Relaxed point defects in W5S20Na4 (P1)

Each is one defect in a periodic cell, named by the atoms that it adds and removes. Nearby atoms may have rearranged, and its site needn't be the most stable one. Unless it was free, the lattice is the bulk crystal's, which may come from another functional.

One S vacancy (Na12S59W15, charge -1, atomic moments summing to 0.9 μB), relaxed in r2SCAN+rVV10:
86
Lattice="4.8159 -10.2809 0.8585 10.2132 5.1234 -0.5981 -0.2042 -1.3551 15.1934" pbc="T T T"
W 10.111 4.451 -0.512
W 7.703 2.379 -0.316
W 5.293 0.302 -0.007
W 2.915 -1.585 0.129
W 5.907 -2.731 0.169
W 9.51 -6.896 0.496
W 7.103 -8.998 0.791
S 8.953 1.163 1.335
S 5.938 2.196 1.326
S 11.951 0.126 1.36
S 12.54 -2.947 1.634
S 9.559 -1.931 1.582
S 6.551 -0.908 1.596
S 3.546 0.158 1.614
S 1.162 -1.912 1.722
S 7.131 -3.987 1.826
S 4.106 -2.916 1.763
S 13.121 -6.041 1.934
S 10.139 -5.019 1.87
S 4.709 -6.015 2.015
S 7.735 -7.079 2.106
S 5.315 -9.086 2.349
S 10.15 4.255 3.872
Na 4.494 -1.01 4.205
S 8.406 -0.862 4.338
Na 11.115 -6.185 4.579
Na 2.708 -6.161 4.696
S 6.567 -6.026 4.835
S 10.011 0.335 4.779
S 1.54 0.345 4.878
S 8.176 -4.817 5.237
S 5.943 1.277 5.271
S 12.53 -3.852 5.655
S 6.954 -0.468 5.746
S 4.126 -3.86 5.756
S 13.527 -5.602 6.144
S 11.153 -0.697 6.144
S 2.711 -0.668 6.233
S 5.135 -5.598 6.256
S 9.336 -5.821 6.608
Na 8.272 2.084 6.657
Na 6.476 -3.05 7.125
Na 4.662 -8.193 7.629
Na 4.609 0.867 7.773
Na 11.222 -4.279 8.168
Na 2.827 -4.281 8.284
S 10.453 1.851 8.364
S 12.88 -1.905 8.599
S 4.464 -1.886 8.665
Na 10.183 -0.911 8.706
Na 1.772 -0.903 8.797
S 8.645 -3.282 8.851
S 11.073 -7.032 9.056
Na 8.374 -6.045 9.163
S 6.851 -8.421 9.336
S 7.154 -0.462 10.012
S 10.155 3.064 10.032
S 13.78 -5.606 10.379
S 5.187 -0.921 10.351
S 5.378 -5.605 10.512
S 8.346 -2.075 10.522
S 11.813 -6.064 10.733
S 3.413 -6.059 10.871
S 6.572 -7.219 11.014
S 8.088 2.594 13.155
S 11.695 -1.489 13.435
S 8.69 -0.465 13.422
S 5.634 0.483 13.415
S 12.308 -4.603 13.72
S 9.273 -3.566 13.67
S 6.231 -2.507 13.651
S 0.923 -3.471 13.802
S 6.879 -5.619 13.913
S 3.87 -4.465 13.855
S 9.879 -6.675 13.958
S 4.495 -7.655 14.099
S 7.489 -8.809 14.219
S 5.143 -10.782 14.411
W 10.526 0.018 14.909
W 8.105 -2.047 15.141
W 11.115 -3.08 15.152
W 11.712 -6.173 15.445
W 8.705 -5.142 15.402
W 3.298 -6.131 15.539
W 6.304 -7.203 15.628
W 3.913 -9.236 15.824

One interstitial S atom (Na12S61W15, charge +3, atomic moments summing to 0.6 μB), loosely relaxed in r2SCAN+rVV10:
88
Lattice="4.8159 -10.2809 0.8585 10.2132 5.1234 -0.5981 -0.2042 -1.3551 15.1934" pbc="T T T"
S 6.014 2.309 1.222
S 12.005 0.237 1.339
S 9.004 1.277 1.274
S 6.591 -0.771 1.495
S 3.601 0.248 1.453
S 12.611 -2.851 1.605
S 1.2 -1.81 1.644
S 9.612 -1.809 1.554
S 4.192 -2.831 1.722
S 13.219 -5.936 1.832
S 10.23 -4.892 1.822
S 7.203 -3.85 1.792
S 7.827 -6.943 2.018
S 4.785 -5.909 1.995
S 5.399 -9.006 2.263
S 10.121 4.251 3.809
Na 12.463 -1.231 4.21
S 8.174 -0.568 4.309
Na 3.889 -1.405 4.43
Na 9.105 -7.841 4.523
S 6.633 -6.144 4.742
S 8.265 -4.904 5.022
S 12.956 -5.411 5.142
S 9.712 0.517 5.138
S 4.008 -4.265 5.64
S 6.659 -0.776 5.679
S 5.37 0.846 5.67
S 6.085 -9.936 6.003
S 12.97 -3.62 5.966
Na 7.685 2.46 5.966
S 5.223 -5.846 6.208
S 9.502 -5.833 6.378
S 10.763 -0.719 6.387
Na 6.539 -3.365 6.686
S 3.022 -1.117 7.288
S 0.929 -1.821 7.401
Na 11.081 -4.218 8.005
Na 2.859 -4.893 8.125
S 4.204 -2.423 8.317
Na 5.037 1.06 8.443
S 10.828 2.149 8.393
Na 4.764 -8.879 8.473
S 8.424 -3.33 8.695
Na 8.376 -6.096 8.896
S 12.839 -2.127 8.856
Na 10.111 -1.108 9.033
S 11.224 -6.843 9.061
S 7.147 -8.474 9.739
S 6.558 -0.89 10.094
S 10.413 3.383 10.083
S 4.645 -1.696 10.245
S 13.949 -5.386 10.314
S 5.36 -5.583 10.385
S 7.904 -2.383 10.443
S 12.021 -5.886 10.702
S 3.462 -6.107 10.961
Na 2.326 0.085 11.031
S 6.775 -6.918 11.087
S 8.161 2.718 13.072
S 5.749 0.674 13.304
S 11.765 -1.402 13.413
S 8.762 -0.375 13.356
S 3.345 -1.379 13.537
S 9.358 -3.453 13.64
S 6.351 -2.42 13.587
S 12.377 -4.466 13.689
S 0.955 -3.448 13.735
S 3.961 -4.468 13.807
S 9.962 -6.517 13.89
S 6.954 -5.482 13.88
S 7.56 -8.559 14.144
S 4.559 -7.546 14.074
S 5.159 -10.613 14.353
W 9.982 3.193 14.583
W 7.582 1.144 14.791
W 10.58 0.108 14.86
W 5.175 -0.898 15.024
W 11.181 -2.967 15.133
W 8.175 -1.936 15.085
W 2.769 -2.96 15.24
W 5.773 -3.98 15.313
W 11.789 -6.053 15.386
W 8.782 -5.02 15.366
W 3.369 -6.042 15.518
W 9.402 -8.088 15.612
W 6.364 -7.054 15.589
W 3.978 -9.114 15.795
W 6.977 -10.155 15.851

Na in place of one S atom (Na13S59W15, charge -3), relaxed in r2SCAN+rVV10:
87
Lattice="4.8159 -10.2809 0.8585 10.2132 5.1234 -0.5981 -0.2042 -1.3551 15.1934" pbc="T T T"
W 10.122 4.451 -0.5
W 10.726 1.373 -0.265
W 7.694 2.382 -0.307
W 8.309 -0.693 -0.04
W 5.324 0.339 -0.011
W 8.925 -3.789 0.223
W 5.913 -2.734 0.181
W 2.916 -1.675 0.161
W 9.53 -6.877 0.515
W 6.528 -5.852 0.452
W 7.097 -8.947 0.802
S 8.947 1.164 1.347
S 5.946 2.216 1.346
S 11.957 0.127 1.38
S 9.56 -1.924 1.597
S 6.553 -0.918 1.603
S 3.545 0.14 1.568
S 12.55 -2.943 1.656
S 1.137 -1.921 1.747
S 7.136 -3.983 1.837
S 4.148 -2.948 1.799
S 13.128 -6.043 1.941
S 10.149 -5.009 1.896
S 4.719 -6.026 2.038
S 7.759 -7.064 2.13
S 5.302 -9.096 2.364
S 10.143 4.263 3.867
Na 4.496 -0.976 4.021
S 8.381 -0.842 4.333
Na 11.126 -6.197 4.464
Na 2.696 -6.144 4.575
S 6.574 -6.009 4.844
S 9.998 0.327 4.808
S 8.176 -4.809 5.284
S 5.946 1.303 5.324
S 6.34 -9.907 5.69
S 12.539 -3.862 5.714
S 4.113 -3.858 5.78
S 6.928 -0.47 5.756
S 11.156 -0.755 6.128
S 2.749 -0.644 6.142
S 13.555 -5.608 6.186
S 5.117 -5.606 6.263
S 9.373 -5.854 6.596
Na 8.275 2.078 6.651
Na 6.418 -3.012 7.137
Na 4.649 -8.138 7.605
Na 4.594 0.853 7.779
Na 11.216 -4.304 8.181
Na 2.795 -4.338 8.255
S 10.466 1.842 8.357
S 12.868 -1.916 8.649
Na 1.645 -0.884 8.594
S 4.331 -1.907 8.681
Na 10.165 -0.922 8.698
S 8.619 -3.291 8.837
S 11.114 -7.043 9.098
Na 8.419 -6.056 9.167
S 6.843 -8.398 9.293
S 7.14 -0.472 9.981
S 10.228 3.082 10.028
S 5.045 -0.808 10.288
S 13.84 -5.59 10.364
S 5.387 -5.577 10.461
S 8.292 -2.082 10.511
S 11.88 -6.049 10.755
S 3.425 -5.997 10.877
S 6.568 -7.199 10.983
Na 3.391 -1.578 12.584
S 8.094 2.601 13.174
S 8.691 -0.464 13.436
S 5.639 0.507 13.398
S 11.7 -1.489 13.461
S 6.237 -2.503 13.65
S 12.313 -4.601 13.735
S 9.281 -3.565 13.686
S 0.93 -3.493 13.804
S 6.892 -5.619 13.931
S 3.883 -4.498 13.852
S 9.888 -6.668 13.966
S 4.508 -7.661 14.123
S 7.512 -8.795 14.216
S 5.154 -10.778 14.415
W 11.122 -3.08 15.171
W 11.708 -6.168 15.461
W 3.312 -6.137 15.562
W 3.918 -9.242 15.841

Na in place of one S atom (Na13S59W15, charge -2, atomic moments summing to 0.8 μB), relaxed in r2SCAN+rVV10:
87
Lattice="4.8159 -10.2809 0.8585 10.2132 5.1234 -0.5981 -0.2042 -1.3551 15.1934" pbc="T T T"
W 10.098 4.469 -0.504
W 7.709 2.382 -0.305
W 8.326 -0.694 -0.044
W 5.336 0.294 0.005
W 2.928 -1.633 0.143
W 8.925 -3.789 0.219
W 5.947 -2.736 0.179
W 9.526 -6.891 0.51
W 6.525 -5.848 0.45
W 7.07 -8.968 0.812
S 8.962 1.167 1.343
S 5.95 2.204 1.336
S 11.962 0.135 1.368
S 12.545 -2.941 1.646
S 9.573 -1.928 1.592
S 6.579 -0.924 1.605
S 3.549 0.153 1.582
S 1.14 -1.902 1.737
S 7.15 -3.99 1.841
S 4.152 -2.932 1.786
S 13.12 -6.041 1.946
S 10.148 -5.016 1.883
S 4.719 -6.017 2.028
S 7.754 -7.069 2.12
S 5.287 -9.087 2.368
S 10.144 4.266 3.867
Na 4.52 -0.941 4.037
S 8.395 -0.837 4.335
Na 11.112 -6.173 4.497
Na 2.679 -6.114 4.599
S 6.564 -6 4.845
S 10.008 0.331 4.814
S 8.17 -4.803 5.28
S 5.955 1.312 5.299
S 6.342 -9.907 5.69
S 12.532 -3.868 5.705
S 6.933 -0.46 5.742
S 4.103 -3.856 5.78
S 11.148 -0.751 6.148
S 2.755 -0.648 6.132
S 13.553 -5.609 6.182
S 5.113 -5.601 6.263
S 9.351 -5.841 6.612
Na 8.278 2.086 6.654
Na 6.43 -3.024 7.096
Na 4.647 -8.146 7.612
Na 4.582 0.879 7.74
Na 11.208 -4.303 8.178
Na 2.799 -4.347 8.266
S 10.462 1.821 8.375
S 12.864 -1.929 8.648
Na 1.613 -0.903 8.561
S 4.374 -1.893 8.671
Na 10.168 -0.94 8.724
S 8.585 -3.28 8.851
S 11.108 -7.04 9.097
Na 8.396 -6.058 9.177
S 6.838 -8.419 9.312
S 7.111 -0.465 10.02
S 10.227 3.067 10.037
S 5.095 -0.82 10.288
S 13.841 -5.603 10.371
S 5.377 -5.597 10.477
S 8.243 -2.101 10.536
S 11.883 -6.058 10.755
S 3.414 -6.022 10.881
S 6.558 -7.216 10.995
Na 3.397 -1.582 12.554
S 8.087 2.597 13.165
S 8.702 -0.462 13.434
S 5.645 0.483 13.422
S 11.707 -1.481 13.451
S 6.251 -2.513 13.649
S 12.312 -4.599 13.731
S 9.289 -3.568 13.679
S 0.924 -3.471 13.809
S 6.901 -5.627 13.923
S 3.901 -4.481 13.856
S 9.889 -6.674 13.968
S 4.508 -7.654 14.118
S 7.5 -8.807 14.229
S 5.14 -10.775 14.41
W 10.533 0.027 14.921
W 11.126 -3.075 15.162
W 11.714 -6.17 15.457
W 3.316 -6.127 15.553
W 3.913 -9.236 15.837

W in place of one S atom (Na12S59W16, charge +4), loosely relaxed in r2SCAN+rVV10:
87
Lattice="4.8159 -10.2809 0.8585 10.2132 5.1234 -0.5981 -0.2042 -1.3551 15.1934" pbc="T T T"
W 8.903 -3.806 0.224
S 8.936 1.122 1.32
S 5.922 2.142 1.271
S 11.926 0.095 1.359
S 6.52 -0.937 1.526
S 3.525 0.089 1.485
S 9.53 -1.953 1.608
S 4.117 -2.984 1.742
S 12.541 -2.989 1.651
S 1.132 -1.956 1.693
S 7.12 -4.012 1.825
S 13.15 -6.08 1.912
S 10.143 -5.045 1.874
S 4.71 -6.069 2.023
S 7.735 -7.113 2.065
S 5.326 -9.147 2.29
Na 5.172 -1.532 4.077
Na 11.541 -6.367 4.327
S 7.757 0.679 4.391
Na 2.81 -5.535 4.494
S 0.202 -0.919 4.673
S 6.652 -6.286 4.857
S 9.638 1.086 4.993
S 8.562 -5.764 5.277
S 6.431 -9.753 5.415
S 10.727 -0.554 5.469
S 3.12 -0.283 5.842
S 12.501 -4.31 5.898
S 4.581 -3.755 5.894
S 6.649 0.184 6.274
S 9.693 -7.205 6.448
S 5.521 -5.521 6.422
S 13.948 -5.632 6.524
W 4.621 1.181 6.878
Na 8.071 2.422 7.073
Na 4.529 -8.017 7.283
Na 6.443 -2.386 7.468
Na 2.654 -4.271 7.857
Na 10.208 -0.795 8.246
S 10.529 2.013 8.162
Na 7.909 -5.742 8.327
Na 1.404 -0.628 8.333
S 8.889 -3.235 8.38
S 4.415 -0.543 8.524
S 7.008 -8.313 8.62
Na 11.575 -4.132 8.615
S 2.758 -6.791 9.007
S 10.428 -7.383 9.211
S 10.105 2.985 9.933
S 7.65 -0.616 10.013
S 6.845 2.433 10.012
S 8.461 -2.466 10.27
S 5.572 -0.688 10.269
S 5.644 -5.708 10.373
S 6.682 -7.532 10.535
S 13.141 -6.34 10.631
S 3.678 -6.036 10.699
Na 9.073 -8.37 11.824
S 8.086 2.568 13.148
S 11.086 1.536 13.179
S 8.686 -0.519 13.41
S 5.685 0.521 13.37
S 11.682 -1.552 13.453
S 6.285 -2.571 13.619
S 3.275 -1.537 13.555
S 12.284 -4.625 13.732
S 9.281 -3.603 13.688
S 3.883 -4.622 13.832
S 6.893 -5.654 13.903
S 9.888 -6.657 13.969
S 4.482 -7.702 14.107
S 7.477 -8.734 14.177
S 5.081 -10.785 14.38
W 9.909 3.046 14.64
W 10.503 -0.031 14.9
W 7.507 0.992 14.857
W 8.106 -2.088 15.129
W 5.09 -1.062 15.063
W 11.101 -3.122 15.181
W 5.701 -4.147 15.332
W 2.695 -3.107 15.272
W 11.719 -6.197 15.45
W 3.295 -6.193 15.545
W 6.298 -7.217 15.62
W 9.311 -8.249 15.671
W 3.897 -9.274 15.822
W 6.905 -10.319 15.878
